Relaxed structures from a DFT study of these cases, among others:
- a parallel bilayer of HfS2 in AbC AbC stacking; sites lettered from the bottom, anions in capitals
- a parallel bilayer of HfS2 in AbC BcA stacking; sites lettered from the bottom, anions in capitals
- a parallel bilayer of HfS2 midway between AbC AbC and AbC BcA stacking; sites lettered from the bottom, anions in capitals
- a parallel bilayer of HfS2 in AbC CaB stacking; sites lettered from the bottom, anions in capitals
- a parallel bilayer of HfS2 sliding from AbC AbC to AbC BcA stacking; sites lettered from the bottom, anions in capitals
- a parallel bilayer of HfS2 with its upper layer shifted 1/6 of the cell's long diagonal from AbC CaB stacking; sites lettered from the bottom, anions in capitals
- a parallel bilayer of HfS2 with its upper layer shifted 5/12 of the cell's long diagonal from AbC CaB stacking; sites lettered from the bottom, anions in capitals
- a parallel bilayer of HfS2 with its upper layer shifted 7/12 of the cell's long diagonal from AbC CaB stacking; sites lettered from the bottom, anions in capitals

They can include metastable forms, forms that only their symmetry keeps from distorting, and reference structures, such as a clean host or a free molecule. Many lattices were held, and may come from another functional.

A free-standing sheet (2 Hf and 4 S atoms), relaxed in r2SCAN+rVV10:
6
Lattice="3.1411 -1.8135 0 3.1411 1.8135 0 0 0 23" pbc="T T F"
S 0 0 6.826
Hf 2.094 0 8.265
S 4.188 0 9.702
S 4.188 0 13.298
Hf 0 0 14.735
S 2.094 0 16.174

A free-standing sheet (2 Hf and 4 S atoms), relaxed in r2SCAN+rVV10 with the layers' lateral shift held:
6
Lattice="3.1411 -1.8135 0 3.1411 1.8135 0 0 0 23" pbc="T T F"
S 0.001 0 6.946
Hf 2.096 0 8.385
S 4.185 0 9.822
S 5.238 0 13.178
Hf 1.045 0 14.615
S 3.14 0 16.054

A free-standing sheet (2 Hf and 4 S atoms), relaxed in r2SCAN+rVV10:
6
Lattice="3.1411 -1.8135 0 3.1411 1.8135 0 0 0 23" pbc="T T F"
S 0 0 7.11
Hf 2.094 0 8.549
S 4.188 0 9.987
S 0 0 13.013
Hf 2.094 0 14.451
S 4.188 0 15.89

A free-standing sheet (2 Hf and 4 S atoms), relaxed in r2SCAN+rVV10 with the layers' lateral shift held:
6
Lattice="3.1411 -1.8135 0 3.1411 1.8135 0 0 0 23" pbc="T T F"
S 6.281 0 7.077
Hf 2.093 0 8.515
S 4.19 0 9.954
S 0.522 0 13.046
Hf 2.618 0 14.485
S 4.713 0 15.923

A free-standing sheet (2 Hf and 4 S atoms), relaxed in r2SCAN+rVV10 with the layers' lateral shift held:
6
Lattice="3.1411 -1.8135 0 3.1411 1.8135 0 0 0 23" pbc="T T F"
S -0.001 0 7.036
Hf 2.094 0 8.474
S 4.189 0 9.912
S 1.046 0 13.088
Hf 3.141 0 14.526
S 5.236 0 15.964

A free-standing sheet (2 Hf and 4 S atoms), relaxed in r2SCAN+rVV10 with the layers' lateral shift held:
6
Lattice="3.1411 -1.8135 0 3.1411 1.8135 0 0 0 23" pbc="T T F"
S 0 0 7.034
Hf 2.095 0 8.472
S 4.188 0 9.91
S 1.571 0 13.09
Hf 3.664 0 14.528
S 5.759 0 15.966

A free-standing sheet (2 Hf and 4 S atoms), relaxed in r2SCAN+rVV10:
6
Lattice="3.1411 -1.8135 0 3.1411 1.8135 0 0 0 23" pbc="T T F"
S 0 0 7.045
Hf 2.094 0 8.483
S 4.188 0 9.921
S 2.094 0 13.079
Hf 4.188 0 14.517
S 0 0 15.955

A free-standing sheet (2 Hf and 4 S atoms), relaxed in r2SCAN+rVV10 with the layers' lateral shift held:
6
Lattice="3.1411 -1.8135 0 3.1411 1.8135 0 0 0 23" pbc="T T F"
S 6.282 0 6.933
Hf 2.092 0 8.372
S 4.191 0 9.809
S 3.138 0 13.191
Hf 5.237 0 14.628
S 1.048 0 16.067

A free-standing sheet (2 Hf and 4 S atoms), relaxed in rev-vdW-DF2:
6
Lattice="3.1325 -1.8085 0 3.1325 1.8085 0 0 0 24" pbc="T T F"
S 0 0 7.346
Hf 2.088 0 8.8
S 4.177 0 10.254
S 4.177 0 13.746
Hf 0 0 15.2
S 2.088 0 16.654

A free-standing sheet (2 Hf and 4 S atoms), relaxed in rev-vdW-DF2 with the layers' lateral shift held:
6
Lattice="3.1325 -1.8085 0 3.1325 1.8085 0 0 0 24" pbc="T T F"
S 0.001 0 7.454
Hf 2.091 0 8.908
S 4.173 0 10.362
S 5.224 0 13.638
Hf 1.042 0 15.092
S 3.132 0 16.546

A free-standing sheet (2 Hf and 4 S atoms), relaxed in rev-vdW-DF2:
6
Lattice="3.1325 -1.8085 0 3.1325 1.8085 0 0 0 24" pbc="T T F"
S 0 0 7.618
Hf 2.088 0 9.072
S 4.177 0 10.528
S 0 0 13.472
Hf 2.088 0 14.928
S 4.177 0 16.382

A free-standing sheet (2 Hf and 4 S atoms), relaxed in rev-vdW-DF2 with the layers' lateral shift held:
6
Lattice="3.1325 -1.8085 0 3.1325 1.8085 0 0 0 24" pbc="T T F"
S 6.264 0 7.583
Hf 2.088 0 9.037
S 4.178 0 10.493
S 0.52 0 13.507
Hf 2.611 0 14.963
S 4.7 0 16.417

A free-standing sheet (2 Hf and 4 S atoms), relaxed in rev-vdW-DF2 with the layers' lateral shift held:
6
Lattice="3.1325 -1.8085 0 3.1325 1.8085 0 0 0 24" pbc="T T F"
S 6.264 0 7.539
Hf 2.088 0 8.993
S 4.177 0 10.448
S 1.043 0 13.552
Hf 3.132 0 15.007
S 5.222 0 16.461

A free-standing sheet (2 Hf and 4 S atoms), relaxed in rev-vdW-DF2 with the layers' lateral shift held:
6
Lattice="3.1325 -1.8085 0 3.1325 1.8085 0 0 0 24" pbc="T T F"
S 0 0 7.532
Hf 2.089 0 8.986
S 4.176 0 10.441
S 1.567 0 13.559
Hf 3.654 0 15.014
S 5.743 0 16.468

A free-standing sheet (2 Hf and 4 S atoms), relaxed in rev-vdW-DF2:
6
Lattice="3.1325 -1.8085 0 3.1325 1.8085 0 0 0 24" pbc="T T F"
S 0 0 7.544
Hf 2.088 0 8.998
S 4.177 0 10.453
S 2.088 0 13.547
Hf 4.177 0 15.002
S 0 0 16.456

A free-standing sheet (2 Hf and 4 S atoms), relaxed in rev-vdW-DF2 with the layers' lateral shift held:
6
Lattice="3.1325 -1.8085 0 3.1325 1.8085 0 0 0 24" pbc="T T F"
S 0 0 7.438
Hf 2.086 0 8.893
S 4.179 0 10.347
S 3.13 0 13.653
Hf 5.223 0 15.107
S 1.045 0 16.562

A free-standing sheet (2 Hf and 4 S atoms), relaxed in optB86b-vdW:
6
Lattice="3.1285 -1.8062 0 3.1285 1.8062 0 0 0 24" pbc="T T F"
S 0 0 7.34
Hf 2.086 0 8.797
S 4.171 0 10.252
S 4.171 0 13.748
Hf 0 0 15.203
S 2.086 0 16.66

A free-standing sheet (2 Hf and 4 S atoms), relaxed in optB86b-vdW with the layers' lateral shift held:
6
Lattice="3.1285 -1.8062 0 3.1285 1.8062 0 0 0 24" pbc="T T F"
S 0.001 0 7.448
Hf 2.088 0 8.905
S 4.168 0 10.361
S 5.218 0 13.639
Hf 1.04 0 15.095
S 3.128 0 16.552

A free-standing sheet (2 Hf and 4 S atoms), relaxed in optB86b-vdW:
6
Lattice="3.1285 -1.8062 0 3.1285 1.8062 0 0 0 24" pbc="T T F"
S 0 0 7.609
Hf 2.086 0 9.065
S 4.171 0 10.523
S 0 0 13.477
Hf 2.086 0 14.935
S 4.171 0 16.391

A free-standing sheet (2 Hf and 4 S atoms), relaxed in optB86b-vdW with the layers' lateral shift held:
6
Lattice="3.1285 -1.8062 0 3.1285 1.8062 0 0 0 24" pbc="T T F"
S 6.256 0 7.576
Hf 2.085 0 9.032
S 4.173 0 10.489
S 0.52 0 13.511
Hf 2.607 0 14.968
S 4.694 0 16.424

A free-standing sheet (2 Hf and 4 S atoms), relaxed in optB86b-vdW with the layers' lateral shift held:
6
Lattice="3.1285 -1.8062 0 3.1285 1.8062 0 0 0 24" pbc="T T F"
S 6.256 0 7.532
Hf 2.086 0 8.988
S 4.172 0 10.445
S 1.042 0 13.555
Hf 3.128 0 15.012
S 5.215 0 16.468

A free-standing sheet (2 Hf and 4 S atoms), relaxed in optB86b-vdW with the layers' lateral shift held:
6
Lattice="3.1285 -1.8062 0 3.1285 1.8062 0 0 0 24" pbc="T T F"
S 0 0 7.526
Hf 2.086 0 8.982
S 4.171 0 10.439
S 1.565 0 13.561
Hf 3.649 0 15.018
S 5.736 0 16.474

A free-standing sheet (2 Hf and 4 S atoms), relaxed in optB86b-vdW:
6
Lattice="3.1285 -1.8062 0 3.1285 1.8062 0 0 0 24" pbc="T T F"
S 0 0 7.537
Hf 2.086 0 8.993
S 4.171 0 10.45
S 2.086 0 13.55
Hf 4.171 0 15.007
S 0 0 16.463

A free-standing sheet (2 Hf and 4 S atoms), relaxed in optB86b-vdW with the layers' lateral shift held:
6
Lattice="3.1285 -1.8062 0 3.1285 1.8062 0 0 0 24" pbc="T T F"
S 0 0 7.432
Hf 2.083 0 8.889
S 4.174 0 10.345
S 3.126 0 13.655
Hf 5.217 0 15.111
S 1.043 0 16.568

A free-standing sheet (2 Hf and 4 S atoms), relaxed in LDA:
6
Lattice="3.0868 -1.7822 0 3.0868 1.7822 0 0 0 23" pbc="T T F"
S 0 0 6.929
Hf 2.058 0 8.372
S 4.116 0 9.815
S 4.116 0 13.185
Hf 0 0 14.628
S 2.058 0 16.071

A free-standing sheet (2 Hf and 4 S atoms), relaxed in LDA with the layers' lateral shift held:
6
Lattice="3.0868 -1.7822 0 3.0868 1.7822 0 0 0 23" pbc="T T F"
S 0.001 0 7.04
Hf 2.059 0 8.483
S 4.114 0 9.928
S 5.147 0 13.072
Hf 1.027 0 14.517
S 3.086 0 15.96

A free-standing sheet (2 Hf and 4 S atoms), relaxed in LDA:
6
Lattice="3.0868 -1.7822 0 3.0868 1.7822 0 0 0 23" pbc="T T F"
S 0 0 7.214
Hf 2.058 0 8.656
S 4.116 0 10.104
S 0 0 12.896
Hf 2.058 0 14.344
S 4.116 0 15.786

A free-standing sheet (2 Hf and 4 S atoms), relaxed in LDA with the layers' lateral shift held:
6
Lattice="3.0868 -1.7822 0 3.0868 1.7822 0 0 0 23" pbc="T T F"
S 6.172 0 7.177
Hf 2.058 0 8.62
S 4.117 0 10.066
S 0.513 0 12.934
Hf 2.573 0 14.38
S 4.631 0 15.823

A free-standing sheet (2 Hf and 4 S atoms), relaxed in LDA with the layers' lateral shift held:
6
Lattice="3.0868 -1.7822 0 3.0868 1.7822 0 0 0 23" pbc="T T F"
S 6.173 0 7.123
Hf 2.058 0 8.566
S 4.117 0 10.012
S 1.028 0 12.988
Hf 3.087 0 14.434
S 5.146 0 15.877

A free-standing sheet (2 Hf and 4 S atoms), relaxed in LDA with the layers' lateral shift held:
6
Lattice="3.0868 -1.7822 0 3.0868 1.7822 0 0 0 23" pbc="T T F"
S 0 0 7.11
Hf 2.058 0 8.552
S 4.116 0 9.998
S 1.543 0 13.002
Hf 3.601 0 14.448
S 5.659 0 15.89

A free-standing sheet (2 Hf and 4 S atoms), relaxed in LDA:
6
Lattice="3.0868 -1.7822 0 3.0868 1.7822 0 0 0 23" pbc="T T F"
S 0 0 7.118
Hf 2.058 0 8.56
S 4.116 0 10.006
S 2.058 0 12.994
Hf 4.116 0 14.44
S 0 0 15.882

A free-standing sheet (2 Hf and 4 S atoms), relaxed in LDA with the layers' lateral shift held:
6
Lattice="3.0868 -1.7822 0 3.0868 1.7822 0 0 0 23" pbc="T T F"
S 0 0 7.019
Hf 2.057 0 8.462
S 4.117 0 9.906
S 3.086 0 13.094
Hf 5.146 0 14.538
S 1.029 0 15.981

A free-standing sheet (2 Hf and 4 S atoms), relaxed in r2SCAN+rVV10 with the layers' lateral shift held:
6
Lattice="3.1411 -1.8135 0 3.1411 1.8135 0 0 0 23" pbc="T T F"
S 3.141 1.812 6.999
Hf 2.094 -0.001 8.437
S 4.189 0.003 9.875
S 1.047 0.45 13.125
Hf 3.141 0.455 14.563
S 5.236 0.455 16.001
